Relaxed crystal structures

CdBeS2 (I-42d), relaxed in HSE06:
{"group": "I-42d", "cell": {"a": 5.456, "c": 10.2}, "sites": [["Cd", "4a", 0, 0, 0], ["Be", "4b", 0, 0, 0.5], ["S", "8d", 0.3138, 0.25, 0.125]]}

CdBeSe2 (I-42d), relaxed in HSE06:
{"group": "I-42d", "cell": {"a": 5.726, "c": 10.813}, "sites": [["Cd", "4a", 0, 0, 0], ["Be", "4b", 0, 0, 0.5], ["Se", "8d", 0.3094, 0.25, 0.125]]}

CdBe3Se4 (I-42m), relaxed in HSE06:
{"group": "I-42m", "cell": {"a": 5.421, "c": 10.668}, "sites": [["Cd", "2a", 0, 0, 0], ["Be", "2b", 0, 0, 0.5], ["Be", "4d", 0, 0.5, 0.25], ["Se", "8i", 0.2785, 0.2785, 0.1367]]}

CdBe5Se6 (P-4m2), relaxed in HSE06:
{"group": "P-4m2", "cell": {"a": 3.717, "c": 16.264}, "sites": [["Cd", "1a", 0, 0, 0], ["Be", "2f", 0.5, 0.5, 0.1883], ["Be", "2e", 0, 0, 0.3444], ["Be", "1c", 0.5, 0.5, 0.5], ["Se", "2g", 0, 0.5, 0.1123], ["Se", "2g", 0, 0.5, 0.7335], ["Se", "2g", 0, 0.5, 0.4222]]}

CdBe5Se6 (Cm), relaxed in HSE06:
{"group": "Cm", "cell": {"a": 6.502, "b": 11.286, "c": 6.493, "beta": 109.33}, "sites": [["Cd", "2a", 0, 0, 0], ["Be", "4b", -0.0026, 0.3346, 0.0035], ["Be", "2a", 0.491, 0, 0.5055], ["Be", "4b", -0.0036, 0.1725, 0.5047], ["Se", "2a", 0.1275, 0, 0.4198], ["Se", "2a", 0.5817, 0, 0.8686], ["Se", "4b", 0.1388, 0.1894, 0.8682], ["Se", "4b", 0.1198, 0.3353, 0.3755]]}

CdBe3Te4 (I-42m), relaxed in HSE06:
{"group": "I-42m", "cell": {"a": 5.881, "c": 11.628}, "sites": [["Cd", "2a", 0, 0, 0], ["Be", "2b", 0, 0, 0.5], ["Be", "4d", 0, 0.5, 0.25], ["Te", "8i", 0.2745, 0.2745, 0.1349]]}

CdBe3Te4 (Pmn21), relaxed in HSE06:
{"group": "Pmn2_1", "cell": {"a": 8.271, "b": 7.13, "c": 6.804}, "sites": [["Cd", "2a", 0, 0.8369, 0.5], ["Be", "4b", 0.2511, 0.3371, 0.4943], ["Be", "2a", 0, 0.1797, -0.0054], ["Te", "2a", 0, 0.8434, 0.9099], ["Te", "2a", 0, 0.2049, 0.3556], ["Te", "4b", 0.2723, 0.6517, 0.3554]]}

BeTe (P63mc), relaxed in HSE06:
{"group": "P6_3mc", "cell": {"a": 3.971, "c": 6.543}, "sites": [["Be", "2b", "1/3", "2/3", 0], ["Te", "2b", "1/3", "2/3", 0.374]]}

CdBe5Te6 (P31m), relaxed in HSE06:
{"group": "P31m", "cell": {"a": 7.058, "c": 6.711}, "sites": [["Cd", "1a", 0, 0, 0], ["Be", "2b", "1/3", "2/3", -0.0035], ["Be", "3c", 0.3431, 0, 0.497], ["Te", "1a", 0, 0, 0.4145], ["Te", "2b", "1/3", "2/3", 0.3644], ["Te", "3c", 0.3717, 0, 0.8613]]}

CdBe5Se6 (P31m), relaxed in HSE06:
{"group": "P31m", "cell": {"a": 6.489, "c": 6.149}, "sites": [["Cd", "1a", 0, 0, 0], ["Be", "2b", "1/3", "2/3", -0.0022], ["Be", "3c", 0.3446, 0, 0.4996], ["Se", "1a", 0, 0, 0.4236], ["Se", "2b", "1/3", "2/3", 0.366], ["Se", "3c", 0.3787, 0, 0.8622]]}

CdBe3Se4 (Pmn21), relaxed in HSE06:
{"group": "Pmn2_1", "cell": {"a": 7.621, "b": 6.564, "c": 6.251}, "sites": [["Cd", "2a", 0, 0.8377, 0.5], ["Be", "4b", 0.2509, 0.3383, 0.4944], ["Be", "2a", 0, 0.1826, -0.0053], ["Se", "2a", 0, 0.8449, 0.9174], ["Se", "2a", 0, 0.2116, 0.3542], ["Se", "4b", 0.2759, 0.6491, 0.3535]]}

CdBe5Se6 (P21), relaxed in HSE06:
{"group": "P2_1", "cell": {"a": 7.486, "b": 6.165, "c": 9.931, "beta": 100.81}, "sites": [["Cd", "2a", 0.7242, 0, 0.8936], ["Be", "2a", 0.2198, -0.0073, 0.8766], ["Be", "2a", 0.0554, -0.0076, 0.2304], ["Be", "2a", 0.56, -0.0077, 0.2344], ["Be", "2a", 0.8917, -0.0109, 0.5495], ["Be", "2a", 0.3843, -0.0107, 0.5516], ["Se", "2a", 0.7227, 0.4182, 0.892], ["Se", "2a", 0.2159, 0.353, 0.858], ["Se", "2a", 0.0361, 0.3539, 0.2391], ["Se", "2a", 0.5817, 0.3539, 0.238], ["Se", "2a", 0.8858, 0.3608, 0.5574], ["Se", "2a", 0.3901, 0.3606, 0.5501]]}

CdBe5Se6 (P-4m2), relaxed in HSE06:
{"group": "P-4m2", "cell": {"a": 3.721, "c": 32.482}, "sites": [["Cd", "2g", 0, 0.5, 0.0556], ["Be", "2g", 0, 0.5, 0.8502], ["Be", "2g", 0, 0.5, 0.2278], ["Be", "2g", 0, 0.5, 0.6944], ["Be", "2g", 0, 0.5, 0.3834], ["Be", "2g", 0, 0.5, 0.5389], ["Se", "1a", 0, 0, 0], ["Se", "2f", 0.5, 0.5, 0.1119], ["Se", "2e", 0, 0, 0.1889], ["Se", "2f", 0.5, 0.5, 0.2667], ["Se", "2e", 0, 0, 0.3445], ["Se", "2f", 0.5, 0.5, 0.4222], ["Se", "1d", 0, 0, 0.5]]}

CdBe5Se6 (R3), relaxed in HSE06:
{"group": "R3", "cell": {"a": 6.496, "c": 18.468}, "sites": [["Cd", "3a", 0, 0, 0], ["Be", "3a", 0, 0, 0.3355], ["Be", "3a", 0, 0, 0.6742], ["Be", "9b", 0.3281, -0.0103, 0.1711], ["Se", "3a", 0, 0, 0.1391], ["Se", "3a", 0, 0, 0.4588], ["Se", "3a", 0, 0, 0.7993], ["Se", "9b", 0.3809, 0.0044, 0.9587]]}
